Relaxed surfaces of Sc6GeS3 (P21/m)

Miller indices refer to the conventional cell with roughly a = 10.8 Å, b = 3.7 Å, c = 11.0 Å, beta = 115.0°. A slab's termination, or an adsorbate's site, needn't be the most stable one. Unless it was free, the lattice is the bulk crystal's, which may come from another functional.

A (100) slab (2 Ge, 6 S and 12 Sc atoms), relaxed in RPBE:
20
Lattice="3.7456 0 0 0 11.0903 0 0 0 23.8602" pbc="T T F"
S 2.809 1.946 7.705
Sc 2.809 4.363 8.052
S 0.936 9.017 8.547
Sc 2.809 10.732 8.583
Sc 2.809 7.428 9.463
Sc 0.936 2.181 9.613
Ge 0.936 5.327 9.7
Sc 0.936 9.993 11.122
Sc 2.809 4.323 11.511
S 2.809 8.41 11.771
S 0.936 2.68 12.089
Sc 0.936 6.768 12.349
Sc 2.809 1.097 12.738
Ge 2.809 5.763 14.16
Sc 2.809 8.909 14.247
Sc 0.936 3.663 14.398
Sc 0.936 0.358 15.277
S 2.809 2.073 15.313
Sc 0.936 6.727 15.808
S 0.936 9.145 16.155

A (100) slab with H added as an adsorbate (4 Ge, 1 H, 12 S and 24 Sc atoms), relaxed in RPBE with the first 26 atoms held:
41
Lattice="7.4912 0 0 0 11.0903 0 0 0 23.8602" pbc="T T F"
S 2.809 1.946 6.455
S 6.555 1.946 6.455
Sc 2.809 4.363 6.802
Sc 6.555 4.363 6.802
S 0.936 9.017 7.297
S 4.682 9.017 7.297
Sc 2.809 10.732 7.333
Sc 6.555 10.732 7.333
Sc 2.809 7.428 8.213
Sc 6.555 7.428 8.213
Sc 0.936 2.181 8.363
Sc 4.682 2.181 8.363
Ge 0.936 5.327 8.45
Ge 4.682 5.327 8.45
Sc 0.936 9.993 9.872
Sc 4.682 9.993 9.872
Sc 2.809 4.323 10.261
Sc 6.555 4.323 10.261
S 2.809 8.41 10.521
S 6.555 8.41 10.521
S 0.936 2.68 10.839
S 4.682 2.68 10.839
Sc 0.936 6.768 11.099
Sc 4.682 6.768 11.099
Sc 2.809 1.097 11.488
Sc 6.555 1.097 11.488
Ge 6.555 5.726 12.801
Sc 2.809 8.874 13.021
Sc 6.555 8.952 12.966
Sc 0.945 3.668 13.141
Sc 4.673 3.668 13.141
Ge 2.809 5.847 13.1
Sc 0.933 0.361 14.024
Sc 4.685 0.361 14.024
S 2.809 2.073 14.057
S 6.555 2.09 14.057
Sc 0.7 6.675 14.708
Sc 4.919 6.675 14.708
S 0.927 9.125 14.843
S 4.691 9.125 14.843
H 6.555 6.327 15.893

A (100) slab with OH added as an adsorbate (4 Ge, 1 H, 1 O, 12 S and 24 Sc atoms), relaxed in RPBE with the first 26 atoms held:
42
Lattice="7.4912 0 0 0 11.0903 0 0 0 23.8602" pbc="T T F"
S 2.809 1.946 6.455
S 6.555 1.946 6.455
Sc 2.809 4.363 6.802
Sc 6.555 4.363 6.802
S 0.936 9.017 7.297
S 4.682 9.017 7.297
Sc 2.809 10.732 7.333
Sc 6.555 10.732 7.333
Sc 2.809 7.428 8.213
Sc 6.555 7.428 8.213
Sc 0.936 2.181 8.363
Sc 4.682 2.181 8.363
Ge 0.936 5.327 8.45
Ge 4.682 5.327 8.45
Sc 0.936 9.993 9.872
Sc 4.682 9.993 9.872
Sc 2.809 4.323 10.261
Sc 6.555 4.323 10.261
S 2.809 8.41 10.521
S 6.555 8.41 10.521
S 0.936 2.68 10.839
S 4.682 2.68 10.839
Sc 0.936 6.768 11.099
Sc 4.682 6.768 11.099
Sc 2.809 1.097 11.488
Sc 6.555 1.097 11.488
Ge 6.555 5.734 12.808
Sc 2.809 8.873 13.019
Sc 6.555 8.962 12.956
Sc 0.95 3.672 13.14
Sc 4.669 3.672 13.14
Ge 2.809 5.853 13.108
Sc 0.93 0.36 14.02
Sc 4.689 0.36 14.02
S 2.809 2.068 14.054
S 6.555 2.097 14.058
Sc 0.694 6.659 14.734
Sc 4.924 6.659 14.734
S 0.931 9.121 14.842
S 4.687 9.121 14.842
O 6.555 6.375 16.113
H 6.555 6.961 16.888

A (100) slab with OH added as an adsorbate (4 Ge, 1 H, 1 O, 12 S and 24 Sc atoms), relaxed in RPBE with the first 26 atoms held:
42
Lattice="7.4912 0 0 0 11.0903 0 0 0 23.8602" pbc="T T F"
S 2.809 1.946 6.455
S 6.555 1.946 6.455
Sc 2.809 4.363 6.802
Sc 6.555 4.363 6.802
S 0.936 9.017 7.297
S 4.682 9.017 7.297
Sc 2.809 10.732 7.333
Sc 6.555 10.732 7.333
Sc 2.809 7.428 8.213
Sc 6.555 7.428 8.213
Sc 0.936 2.181 8.363
Sc 4.682 2.181 8.363
Ge 0.936 5.327 8.45
Ge 4.682 5.327 8.45
Sc 0.936 9.993 9.872
Sc 4.682 9.993 9.872
Sc 2.809 4.323 10.261
Sc 6.555 4.323 10.261
S 2.809 8.41 10.521
S 6.555 8.41 10.521
S 0.936 2.68 10.839
S 4.682 2.68 10.839
Sc 0.936 6.768 11.099
Sc 4.682 6.768 11.099
Sc 2.809 1.097 11.488
Sc 6.555 1.097 11.488
Ge 2.797 5.779 12.927
Ge 6.568 5.78 12.93
Sc 2.858 8.912 12.991
Sc 6.506 8.911 12.991
Sc 4.682 3.67 13.14
Sc 0.937 3.655 13.161
Sc 0.937 0.333 14.006
Sc 4.682 0.363 14.041
S 2.807 2.068 14.057
S 6.557 2.068 14.057
Sc 4.681 6.702 14.561
Sc 0.939 6.586 14.803
S 0.936 9.088 14.788
S 4.682 9.137 14.914
O 0.952 5.654 16.465
H 0.946 5.051 17.215

A (20-1) slab (4 Ge, 12 S and 24 Sc atoms), relaxed in RPBE with the first 18 atoms held:
40
Lattice="3.7456 0 0 0 20.1683 0 0 0 24.9596" pbc="T T F"
Ge 0.936 5.667 10.999
Sc 2.809 17.248 11.229
Sc 2.809 11.282 11.529
Sc 2.809 0.515 11.684
Sc 2.809 7.637 11.718
Sc 0.936 14.268 11.699
S 0.936 9.473 11.768
S 0.936 2.204 11.869
Sc 2.809 3.961 12.077
S 0.936 16.564 12.882
S 2.809 13.273 13.209
Sc 0.936 5.708 14.014
S 2.809 7.464 14.222
S 2.809 0.196 14.323
Sc 0.936 2.031 14.373
Sc 0.936 9.154 14.407
Sc 2.809 15.569 14.393
Sc 0.936 18.555 14.562
S 0.936 7.113 7.504
S 2.809 3.538 7.95
S 2.809 17.83 8.404
Sc 0.936 16.075 8.658
Sc 2.809 5.976 8.751
S 2.809 10.71 8.818
Sc 0.936 12.486 8.987
Sc 0.936 8.89 9.204
Sc 0.936 2.832 9.374
Sc 0.936 19.273 9.39
Ge 2.809 14.399 9.673
Sc 0.936 12.615 15.012
Ge 2.809 3.969 15.113
Ge 0.936 15.449 16.44
Sc 2.809 6.687 16.632
Sc 2.809 0.791 16.8
Sc 2.809 10.533 16.778
Sc 0.936 3.939 17.122
Sc 2.809 17.387 17.117
S 0.936 19.181 17.317
Sc 2.809 13.776 17.49
S 0.936 12 17.769

A (20-1) slab (4 Ge, 12 S and 24 Sc atoms), relaxed in RPBE with the first 23 atoms held:
40
Lattice="3.7456 0 0 0 20.1683 0 0 0 24.9596" pbc="T T F"
S 0.936 7.113 6.254
S 2.809 3.538 6.7
S 2.809 17.83 7.154
Sc 0.936 16.075 7.408
Sc 2.809 5.976 7.501
S 2.809 10.71 7.568
Sc 0.936 12.486 7.737
Sc 0.936 8.89 7.954
Sc 0.936 2.832 8.124
Sc 0.936 19.273 8.14
Ge 2.809 14.399 8.423
Ge 0.936 5.667 9.749
Sc 2.809 17.248 9.979
Sc 2.809 11.282 10.279
Sc 2.809 0.515 10.434
Sc 0.936 14.268 10.449
Sc 2.809 7.637 10.468
S 0.936 9.473 10.518
S 0.936 2.204 10.619
Sc 2.809 3.961 10.827
S 0.936 16.564 11.632
S 2.809 13.273 11.959
Sc 0.936 5.708 12.764
S 2.809 0.148 12.992
S 2.809 7.48 12.981
Sc 0.936 2.011 13.105
Sc 0.936 9.204 13.142
Sc 2.809 15.569 13.15
Sc 0.936 18.498 13.426
Ge 2.809 3.952 13.838
Sc 0.936 12.622 13.759
Ge 0.936 15.484 15.189
Sc 2.809 6.666 15.382
Sc 2.809 0.746 15.493
Sc 2.809 10.554 15.528
Sc 0.936 3.927 15.851
Sc 2.809 17.385 15.931
S 0.936 19.186 16.111
Sc 2.809 13.8 16.234
S 0.936 12.029 16.514

A (20-1) slab with H added as an adsorbate (8 Ge, 1 H, 24 S and 48 Sc atoms), relaxed in RPBE with the first 46 atoms held:
81
Lattice="7.4912 0 0 0 20.1683 0 0 0 24.9596" pbc="T T F"
S 0.936 7.113 6.254
S 4.682 7.113 6.254
S 2.809 3.538 6.7
S 6.555 3.538 6.7
S 2.809 17.83 7.154
S 6.555 17.83 7.154
Sc 0.936 16.075 7.408
Sc 4.682 16.075 7.408
Sc 2.809 5.976 7.501
Sc 6.555 5.976 7.501
S 2.809 10.71 7.568
S 6.555 10.71 7.568
Sc 0.936 12.486 7.737
Sc 4.682 12.486 7.737
Sc 0.936 8.89 7.954
Sc 4.682 8.89 7.954
Sc 0.936 2.832 8.124
Sc 4.682 2.832 8.124
Sc 0.936 19.273 8.14
Sc 4.682 19.273 8.14
Ge 2.809 14.399 8.423
Ge 6.555 14.399 8.423
Ge 0.936 5.667 9.749
Ge 4.682 5.667 9.749
Sc 2.809 17.248 9.979
Sc 6.555 17.248 9.979
Sc 2.809 11.282 10.279
Sc 6.555 11.282 10.279
Sc 2.809 0.515 10.434
Sc 6.555 0.515 10.434
Sc 0.936 14.268 10.449
Sc 4.682 14.268 10.449
Sc 2.809 7.637 10.468
Sc 6.555 7.637 10.468
S 0.936 9.473 10.518
S 4.682 9.473 10.518
S 0.936 2.204 10.619
S 4.682 2.204 10.619
Sc 2.809 3.961 10.827
Sc 6.555 3.961 10.827
S 0.936 16.564 11.632
S 4.682 16.564 11.632
S 2.809 13.273 11.959
S 6.555 13.273 11.959
Sc 0.936 5.708 12.764
Sc 4.682 5.708 12.764
S 2.809 0.145 12.988
S 6.555 0.135 12.993
S 2.809 7.494 12.993
S 6.555 7.479 12.986
Sc 0.927 2.002 13.106
Sc 4.692 2.002 13.106
Sc 0.928 9.213 13.131
Sc 4.69 9.213 13.131
Sc 2.809 15.568 13.151
Sc 6.555 15.568 13.151
Sc 0.94 18.491 13.433
Sc 4.678 18.491 13.433
Ge 2.809 3.942 13.746
Sc 0.936 12.621 13.762
Sc 4.682 12.621 13.762
Ge 6.555 3.941 13.884
Ge 0.936 15.482 15.191
Ge 4.682 15.482 15.191
Sc 2.809 6.607 15.377
Sc 6.555 6.614 15.371
Sc 2.809 0.712 15.497
Sc 6.555 0.752 15.496
Sc 2.809 10.552 15.527
Sc 6.555 10.55 15.529
Sc 1.038 3.94 15.837
Sc 4.58 3.94 15.837
Sc 2.809 17.379 15.937
Sc 6.555 17.38 15.938
S 0.931 19.181 16.117
S 4.688 19.181 16.117
Sc 2.809 13.801 16.238
Sc 6.555 13.801 16.239
S 0.937 12.028 16.515
S 4.682 12.028 16.515
H 2.809 4.918 16.613

A (20-1) slab with H added as an adsorbate (8 Ge, 1 H, 24 S and 48 Sc atoms), relaxed in RPBE with the first 46 atoms held:
81
Lattice="7.4912 0 0 0 20.1683 0 0 0 24.9596" pbc="T T F"
S 0.936 7.113 6.254
S 4.682 7.113 6.254
S 2.809 3.538 6.7
S 6.555 3.538 6.7
S 2.809 17.83 7.154
S 6.555 17.83 7.154
Sc 0.936 16.075 7.408
Sc 4.682 16.075 7.408
Sc 2.809 5.976 7.501
Sc 6.555 5.976 7.501
S 2.809 10.71 7.568
S 6.555 10.71 7.568
Sc 0.936 12.486 7.737
Sc 4.682 12.486 7.737
Sc 0.936 8.89 7.954
Sc 4.682 8.89 7.954
Sc 0.936 2.832 8.124
Sc 4.682 2.832 8.124
Sc 0.936 19.273 8.14
Sc 4.682 19.273 8.14
Ge 2.809 14.399 8.423
Ge 6.555 14.399 8.423
Ge 0.936 5.667 9.749
Ge 4.682 5.667 9.749
Sc 2.809 17.248 9.979
Sc 6.555 17.248 9.979
Sc 2.809 11.282 10.279
Sc 6.555 11.282 10.279
Sc 2.809 0.515 10.434
Sc 6.555 0.515 10.434
Sc 0.936 14.268 10.449
Sc 4.682 14.268 10.449
Sc 2.809 7.637 10.468
Sc 6.555 7.637 10.468
S 0.936 9.473 10.518
S 4.682 9.473 10.518
S 0.936 2.204 10.619
S 4.682 2.204 10.619
Sc 2.809 3.961 10.827
Sc 6.555 3.961 10.827
S 0.936 16.564 11.632
S 4.682 16.564 11.632
S 2.809 13.273 11.959
S 6.555 13.273 11.959
Sc 0.936 5.708 12.764
Sc 4.682 5.708 12.764
S 2.81 0.157 13.001
S 6.553 0.157 13.001
S 2.826 7.474 12.99
S 6.539 7.473 12.99
Sc 0.936 2.013 13.114
Sc 4.682 2.03 13.112
Sc 4.683 9.212 13.127
Sc 0.936 9.169 13.164
Sc 2.808 15.569 13.151
Sc 6.556 15.569 13.151
Sc 0.936 18.501 13.415
Sc 4.682 18.503 13.416
Ge 2.81 3.969 13.841
Ge 6.554 3.97 13.844
Sc 0.937 12.617 13.765
Sc 4.682 12.612 13.762
Ge 0.936 15.47 15.195
Ge 4.682 15.472 15.19
Sc 2.62 6.653 15.395
Sc 6.744 6.653 15.395
Sc 2.807 0.749 15.511
Sc 6.557 0.748 15.51
Sc 2.796 10.544 15.53
Sc 6.569 10.544 15.53
Sc 4.679 3.895 15.847
Sc 0.938 3.958 15.835
Sc 2.809 17.376 15.925
Sc 6.555 17.377 15.925
S 0.937 19.179 16.106
S 4.682 19.18 16.105
Sc 2.813 13.79 16.24
Sc 6.552 13.789 16.24
H 0.935 5.954 16.479
S 0.937 12.024 16.524
S 4.682 12.009 16.516

A (20-1) slab with OH added as an adsorbate (8 Ge, 1 H, 1 O, 24 S and 48 Sc atoms), relaxed in RPBE with the first 46 atoms held:
82
Lattice="7.4912 0 0 0 20.1683 0 0 0 24.9596" pbc="T T F"
S 0.936 7.113 6.254
S 4.682 7.113 6.254
S 2.809 3.538 6.7
S 6.555 3.538 6.7
S 2.809 17.83 7.154
S 6.555 17.83 7.154
Sc 0.936 16.075 7.408
Sc 4.682 16.075 7.408
Sc 2.809 5.976 7.501
Sc 6.555 5.976 7.501
S 2.809 10.71 7.568
S 6.555 10.71 7.568
Sc 0.936 12.486 7.737
Sc 4.682 12.486 7.737
Sc 0.936 8.89 7.954
Sc 4.682 8.89 7.954
Sc 0.936 2.832 8.124
Sc 4.682 2.832 8.124
Sc 0.936 19.273 8.14
Sc 4.682 19.273 8.14
Ge 2.809 14.399 8.423
Ge 6.555 14.399 8.423
Ge 0.936 5.667 9.749
Ge 4.682 5.667 9.749
Sc 2.809 17.248 9.979
Sc 6.555 17.248 9.979
Sc 2.809 11.282 10.279
Sc 6.555 11.282 10.279
Sc 2.809 0.515 10.434
Sc 6.555 0.515 10.434
Sc 0.936 14.268 10.449
Sc 4.682 14.268 10.449
Sc 2.809 7.637 10.468
Sc 6.555 7.637 10.468
S 0.936 9.473 10.518
S 4.682 9.473 10.518
S 0.936 2.204 10.619
S 4.682 2.204 10.619
Sc 2.809 3.961 10.827
Sc 6.555 3.961 10.827
S 0.936 16.564 11.632
S 4.682 16.564 11.632
S 2.809 13.273 11.959
S 6.555 13.273 11.959
Sc 0.936 5.708 12.764
Sc 4.682 5.708 12.764
S 2.809 0.136 12.979
S 6.555 0.133 12.996
S 2.809 7.494 12.984
S 6.555 7.487 12.974
Sc 0.927 1.998 13.11
Sc 4.691 1.998 13.11
Sc 0.932 9.212 13.143
Sc 4.686 9.212 13.143
Sc 2.809 15.567 13.151
Sc 6.555 15.566 13.151
Sc 0.943 18.488 13.438
Sc 4.676 18.488 13.438
Ge 2.809 3.934 13.732
Sc 0.936 12.621 13.764
Sc 4.682 12.621 13.764
Ge 6.555 3.945 13.86
Ge 0.937 15.483 15.187
Ge 4.682 15.483 15.187
Sc 2.809 6.681 15.377
Sc 6.555 6.653 15.35
Sc 2.809 0.683 15.477
Sc 6.555 0.757 15.502
Sc 2.809 10.549 15.536
Sc 6.555 10.549 15.536
Sc 1.008 3.998 15.831
Sc 4.61 3.997 15.831
Sc 2.809 17.377 15.942
Sc 6.555 17.379 15.94
S 0.929 19.179 16.121
S 4.689 19.179 16.121
Sc 2.809 13.803 16.239
Sc 6.555 13.803 16.239
S 0.936 12.031 16.519
S 4.682 12.031 16.519
O 2.809 4.955 16.818
H 2.809 5.125 17.778

A (20-1) slab with OH added as an adsorbate (8 Ge, 1 H, 1 O, 24 S and 48 Sc atoms), relaxed in RPBE with the first 46 atoms held:
82
Lattice="7.4912 0 0 0 20.1683 0 0 0 24.9596" pbc="T T F"
S 0.936 7.113 6.254
S 4.682 7.113 6.254
S 2.809 3.538 6.7
S 6.555 3.538 6.7
S 2.809 17.83 7.154
S 6.555 17.83 7.154
Sc 0.936 16.075 7.408
Sc 4.682 16.075 7.408
Sc 2.809 5.976 7.501
Sc 6.555 5.976 7.501
S 2.809 10.71 7.568
S 6.555 10.71 7.568
Sc 0.936 12.486 7.737
Sc 4.682 12.486 7.737
Sc 0.936 8.89 7.954
Sc 4.682 8.89 7.954
Sc 0.936 2.832 8.124
Sc 4.682 2.832 8.124
Sc 0.936 19.273 8.14
Sc 4.682 19.273 8.14
Ge 2.809 14.399 8.423
Ge 6.555 14.399 8.423
Ge 0.936 5.667 9.749
Ge 4.682 5.667 9.749
Sc 2.809 17.248 9.979
Sc 6.555 17.248 9.979
Sc 2.809 11.282 10.279
Sc 6.555 11.282 10.279
Sc 2.809 0.515 10.434
Sc 6.555 0.515 10.434
Sc 0.936 14.268 10.449
Sc 4.682 14.268 10.449
Sc 2.809 7.637 10.468
Sc 6.555 7.637 10.468
S 0.936 9.473 10.518
S 4.682 9.473 10.518
S 0.936 2.204 10.619
S 4.682 2.204 10.619
Sc 2.809 3.961 10.827
Sc 6.555 3.961 10.827
S 0.936 16.564 11.632
S 4.682 16.564 11.632
S 2.809 13.273 11.959
S 6.555 13.273 11.959
Sc 0.936 5.708 12.764
Sc 4.682 5.708 12.764
S 2.812 0.164 13.009
S 6.553 0.164 13.009
S 2.828 7.474 12.986
S 6.536 7.474 12.986
Sc 0.936 2.016 13.102
Sc 4.682 2.029 13.104
Sc 4.682 9.215 13.125
Sc 0.936 9.164 13.176
Sc 2.808 15.572 13.151
Sc 6.556 15.572 13.151
Sc 0.936 18.506 13.407
Sc 4.682 18.505 13.408
Sc 0.936 12.62 13.761
Sc 4.682 12.613 13.759
Ge 2.805 3.968 13.856
Ge 6.56 3.969 13.858
Ge 0.936 15.477 15.194
Ge 4.682 15.478 15.19
Sc 2.611 6.674 15.394
Sc 6.753 6.675 15.394
Sc 2.799 0.785 15.522
Sc 6.565 0.784 15.522
Sc 2.799 10.549 15.525
Sc 6.565 10.549 15.525
Sc 4.681 3.829 15.833
Sc 0.938 3.887 15.858
Sc 2.811 17.389 15.919
Sc 6.554 17.389 15.919
S 0.936 19.189 16.101
S 4.682 19.196 16.097
Sc 2.812 13.796 16.238
Sc 6.552 13.796 16.238
S 0.936 12.028 16.523
S 4.682 12.018 16.515
O 0.937 5.937 16.705
H 0.937 6.088 17.67

A (20-1) slab with OH added as an adsorbate (8 Ge, 1 H, 1 O, 24 S and 48 Sc atoms), relaxed in RPBE with the first 58 atoms held:
82
Lattice="7.4912 0 0 0 20.1683 0 0 0 24.9596" pbc="T T F"
S 0.936 12 5.941
S 4.682 12 5.941
Sc 2.809 13.776 6.22
Sc 6.555 13.776 6.22
S 0.936 19.181 6.393
S 4.682 19.181 6.393
Sc 0.936 3.939 6.587
Sc 4.682 3.939 6.587
Sc 2.809 17.387 6.592
Sc 6.555 17.387 6.592
Sc 2.809 0.791 6.909
Sc 6.555 0.791 6.909
Sc 2.809 10.533 6.932
Sc 6.555 10.533 6.932
Sc 2.809 6.687 7.078
Sc 6.555 6.687 7.078
Ge 0.936 15.449 7.269
Ge 4.682 15.449 7.269
Ge 2.809 3.969 8.597
Ge 6.555 3.969 8.597
Sc 0.936 12.615 8.698
Sc 4.682 12.615 8.698
Sc 0.936 18.555 9.147
Sc 4.682 18.555 9.147
Sc 0.936 2.031 9.337
Sc 4.682 2.031 9.337
Sc 0.936 9.154 9.302
Sc 4.682 9.154 9.302
Sc 2.809 15.569 9.317
Sc 6.555 15.569 9.317
S 2.809 0.196 9.386
S 6.555 0.196 9.386
S 2.809 7.464 9.487
S 6.555 7.464 9.487
Sc 0.936 5.708 9.696
Sc 4.682 5.708 9.696
S 2.809 13.273 10.5
S 6.555 13.273 10.5
S 0.936 16.564 10.827
S 4.682 16.564 10.827
Sc 2.809 3.961 11.632
Sc 6.555 3.961 11.632
S 0.936 2.204 11.841
S 4.682 2.204 11.841
S 0.936 9.473 11.942
S 4.682 9.473 11.942
Sc 2.809 0.515 12.026
Sc 6.555 0.515 12.026
Sc 2.809 7.637 11.991
Sc 6.555 7.637 11.991
Sc 0.936 14.268 12.011
Sc 4.682 14.268 12.011
Sc 2.809 11.282 12.18
Sc 6.555 11.282 12.18
Sc 2.809 17.248 12.481
Sc 6.555 17.248 12.481
Ge 0.936 5.667 12.71
Ge 4.682 5.667 12.71
Ge 2.809 14.315 14.032
Ge 6.555 14.315 14.032
Sc 4.682 2.723 14.204
Sc 0.936 2.825 14.291
Sc 0.936 19.347 14.44
Sc 4.682 19.332 14.437
Sc 4.682 8.691 14.53
Sc 0.936 8.88 14.498
Sc 0.936 12.422 14.732
Sc 4.682 12.42 14.73
S 2.807 1.051 14.751
S 6.557 1.051 14.751
Sc 2.644 5.888 14.908
Sc 6.72 5.888 14.908
S 2.831 10.643 14.891
S 6.533 10.643 14.891
Sc 0.936 16.023 15.017
Sc 4.682 16.024 15.017
S 2.808 17.731 15.304
S 6.556 17.731 15.304
O 0.936 4.355 15.706
S 4.682 6.731 16.16
S 0.936 7.268 16.282
H 0.936 4.318 16.676

A (100) slab with O added as an adsorbate (4 Ge, 1 O, 12 S and 24 Sc atoms), relaxed in r2SCAN with the first 20 atoms held:
41
Lattice="7.4052 0 0 0 10.9717 0 0 0 23.7582" pbc="T T F"
S 2.777 1.925 6.46
S 6.48 1.925 6.46
Sc 2.777 4.321 6.798
Sc 6.48 4.321 6.798
S 0.926 8.925 7.309
S 4.628 8.925 7.309
Sc 2.777 10.619 7.337
Sc 6.48 10.619 7.337
Sc 2.777 7.339 8.181
Sc 6.48 7.339 8.181
Sc 0.926 2.161 8.345
Sc 4.628 2.161 8.345
Ge 0.926 5.273 8.421
Ge 4.628 5.273 8.421
Sc 0.926 9.883 9.858
Sc 4.628 9.883 9.858
Sc 2.777 4.284 10.211
Sc 6.48 4.284 10.211
S 2.777 8.307 10.466
S 6.48 8.307 10.466
S 0.929 2.661 10.789
S 4.625 2.661 10.789
Sc 0.96 6.676 11.039
Sc 4.594 6.676 11.039
Sc 2.777 1.079 11.409
Sc 6.48 1.089 11.412
Ge 6.48 5.664 12.702
Sc 2.777 8.79 12.923
Sc 6.48 8.904 12.853
Sc 0.938 3.645 13.066
Sc 4.616 3.645 13.066
Ge 2.777 5.79 13.056
Sc 0.919 0.362 13.921
Sc 4.635 0.362 13.921
S 2.777 2.049 13.939
S 6.48 2.084 13.944
Sc 0.618 6.539 14.745
Sc 4.936 6.539 14.745
S 0.921 9.009 14.682
S 4.633 9.009 14.682
O 6.48 6.278 15.817

A (100) slab (4 Ge, 12 S and 24 Sc atoms), relaxed in r2SCAN with the first 20 atoms held:
40
Lattice="7.4052 0 0 0 10.9717 0 0 0 23.7582" pbc="T T F"
S 2.777 1.925 6.46
S 6.48 1.925 6.46
Sc 2.777 4.321 6.798
Sc 6.48 4.321 6.798
S 0.926 8.925 7.309
S 4.628 8.925 7.309
Sc 2.777 10.619 7.337
Sc 6.48 10.619 7.337
Sc 2.777 7.339 8.181
Sc 6.48 7.339 8.181
Sc 0.926 2.161 8.345
Sc 4.628 2.161 8.345
Ge 0.926 5.273 8.421
Ge 4.628 5.273 8.421
Sc 0.926 9.883 9.858
Sc 4.628 9.883 9.858
Sc 2.777 4.284 10.211
Sc 6.48 4.284 10.211
S 2.777 8.307 10.466
S 6.48 8.307 10.466
S 0.927 2.665 10.792
S 4.627 2.665 10.792
Sc 0.928 6.686 11.049
Sc 4.626 6.686 11.049
Sc 2.777 1.084 11.395
Sc 6.48 1.088 11.389
Ge 6.48 5.691 12.825
Ge 2.777 5.709 12.856
Sc 2.777 8.805 12.916
Sc 6.48 8.805 12.915
Sc 0.927 3.636 13.078
Sc 4.627 3.636 13.078
Sc 0.927 0.351 13.914
Sc 4.627 0.351 13.914
S 2.777 2.044 13.945
S 6.48 2.042 13.94
Sc 0.904 6.647 14.472
Sc 4.65 6.647 14.472
S 0.926 9.047 14.796
S 4.628 9.047 14.796

A (20-1) slab (4 Ge, 12 S and 24 Sc atoms), relaxed in r2SCAN with the first 20 atoms held:
40
Lattice="3.7026 0 0 0 19.9471 0 0 0 24.8462" pbc="T T F"
S 0.926 7.031 6.246
S 2.777 3.516 6.708
S 2.777 17.627 7.165
Sc 0.926 15.889 7.392
Sc 2.777 5.921 7.499
S 2.777 10.59 7.565
Sc 0.926 12.35 7.715
Sc 0.926 8.787 7.935
Sc 0.926 2.774 8.104
Sc 0.926 19.073 8.123
Ge 2.777 14.237 8.403
Ge 0.926 5.608 9.712
Sc 2.777 17.078 9.939
Sc 2.777 11.166 10.239
Sc 2.777 0.524 10.377
Sc 2.777 7.553 10.419
Sc 0.926 14.106 10.399
S 0.926 9.368 10.475
S 0.926 2.192 10.581
Sc 2.777 3.928 10.776
S 0.926 16.374 11.622
S 2.777 13.117 11.928
Sc 0.926 5.628 12.737
S 2.777 0.143 12.92
S 2.777 7.383 12.904
Sc 0.926 1.982 13.037
Sc 0.926 9.085 13.095
Sc 2.777 15.388 13.117
Sc 0.926 18.294 13.364
Sc 0.926 12.458 13.697
Ge 2.777 3.886 13.763
Ge 0.926 15.305 15.129
Sc 2.777 6.635 15.297
Sc 2.777 0.749 15.403
Sc 2.777 10.412 15.446
Sc 0.926 3.889 15.75
Sc 2.777 17.191 15.853
S 0.926 18.976 16
Sc 2.777 13.64 16.157
S 0.926 11.885 16.408

A (20-1) slab (4 Ge, 12 S and 24 Sc atoms), relaxed in r2SCAN with the first 20 atoms held:
40
Lattice="3.7026 0 0 0 19.9471 0 0 0 24.8462" pbc="T T F"
S 0.926 11.882 5.955
Sc 2.777 13.638 6.209
S 0.926 18.973 6.407
Sc 0.926 3.91 6.588
Sc 2.777 17.194 6.577
Sc 2.777 0.794 6.893
Sc 2.777 10.417 6.926
Sc 2.777 6.652 7.063
Ge 0.926 15.283 7.258
Ge 2.777 3.923 8.573
Sc 0.926 12.473 8.669
Sc 0.926 18.349 9.114
Sc 0.926 2.015 9.294
Sc 0.926 9.043 9.251
Sc 2.777 15.408 9.274
S 2.777 0.199 9.35
S 2.777 7.375 9.456
Sc 0.926 5.64 9.65
S 2.777 13.135 10.445
S 0.926 16.38 10.776
Sc 2.777 3.934 11.59
S 0.926 2.181 11.797
S 0.926 9.397 11.822
Sc 2.777 0.466 11.897
Sc 2.777 7.537 11.928
Sc 0.926 14.105 11.941
Sc 2.777 11.222 12.16
Sc 2.777 17.048 12.528
Ge 0.926 5.649 12.686
Ge 2.777 14.255 13.951
Sc 0.926 19.076 14.246
Sc 0.926 2.806 14.258
Sc 0.926 8.809 14.381
Sc 0.926 12.37 14.661
S 2.777 10.603 14.793
Sc 2.777 5.954 14.88
Sc 0.926 15.894 15.001
S 2.777 17.643 15.251
S 2.777 3.535 15.655
S 0.926 7.086 16.112
